Relaxed crystal structures

ZnPbBiSb (R3m), relaxed in r2SCAN+rVV10:
{"group": "R3m", "cell": {"a": 4.579, "c": 22.312}, "sites": [["Zn", "3a", 0, 0, 0], ["Pb", "3a", 0, 0, 0.4875], ["Bi", "3a", 0, 0, 0.3536], ["Sb", "3a", 0, 0, 0.8799]]}

ZnSnBiAs (R3m), relaxed in r2SCAN+rVV10:
{"group": "R3m", "cell": {"a": 4.392, "c": 21.27}, "sites": [["Zn", "3a", 0, 0, 0], ["Sn", "3a", 0, 0, 0.5014], ["Bi", "3a", 0, 0, 0.3661], ["As", "3a", 0, 0, 0.8839]]}

ZnSnAs2 (R3m), relaxed in r2SCAN+rVV10:
{"group": "R3m", "cell": {"a": 4.136, "c": 20.218}, "sites": [["Zn", "3a", 0, 0, 0], ["Sn", "3a", 0, 0, 0.4817], ["As", "3a", 0, 0, 0.355], ["As", "3a", 0, 0, 0.873]]}

CdSnBiSb (R3m), relaxed in r2SCAN+rVV10:
{"group": "R3m", "cell": {"a": 4.702, "c": 22.668}, "sites": [["Cd", "3a", 0, 0, 0], ["Sn", "3a", 0, 0, 0.4901], ["Bi", "3a", 0, 0, 0.3637], ["Sb", "3a", 0, 0, 0.8735]]}

ZnGeBiAs (R3m), relaxed in r2SCAN+rVV10:
{"group": "R3m", "cell": {"a": 4.23, "c": 20.899}, "sites": [["Zn", "3a", 0, 0, 0], ["Ge", "3a", 0, 0, 0.5085], ["Bi", "3a", 0, 0, 0.3787], ["As", "3a", 0, 0, 0.884]]}

ZnSiBiSb (R3m), relaxed in r2SCAN+rVV10:
{"group": "R3m", "cell": {"a": 4.345, "c": 21.145}, "sites": [["Zn", "3a", 0, 0, 0], ["Si", "3a", 0, 0, 0.4927], ["Bi", "3a", 0, 0, 0.3679], ["Sb", "3a", 0, 0, 0.8745]]}

ZnSiBiSb (R3m), relaxed in PBEsol:
{"group": "R3m", "cell": {"a": 4.343, "c": 21.161}, "sites": [["Zn", "3a", 0, 0, 0], ["Si", "3a", 0, 0, 0.4935], ["Bi", "3a", 0, 0, 0.3684], ["Sb", "3a", 0, 0, 0.8751]]}
